Relaxed point defects in ThSb (Fm-3m)

Each is one defect in a periodic cell, named by the atoms that it adds and removes. Nearby atoms may have rearranged, and its site needn't be the most stable one. Unless it was free, the lattice is the bulk crystal's, which may come from another functional.

One interstitial He atom (HeSb8Th8), relaxed in r2SCAN with the lattice free:
17
Lattice="6.4051 -0.0001 -6.405 -6.4051 -6.4049 -0.0001 0.0001 6.4051 -6.405" pbc="T T T"
Th 3.286 3.208 -12.71
Th 6.376 6.298 -12.71
Th 0.035 3.144 -9.556
Th 6.376 3.208 -9.62
Th 3.286 6.298 -9.62
Sb 0.048 -0.029 -9.542
Sb 3.208 3.131 -9.542
Th 0.035 -0.043 -6.368
Sb 3.208 -0.029 -6.382
Sb 0.048 3.131 -6.382
Th 3.222 3.144 -6.368
Sb 0.01 -3.236 -6.344
Sb -3.159 -0.067 -6.344
Sb -3.159 -3.236 -3.175
Sb 0.01 -0.067 -3.175
Th -3.183 -0.043 -3.151
He -4.777 -4.854 -1.557
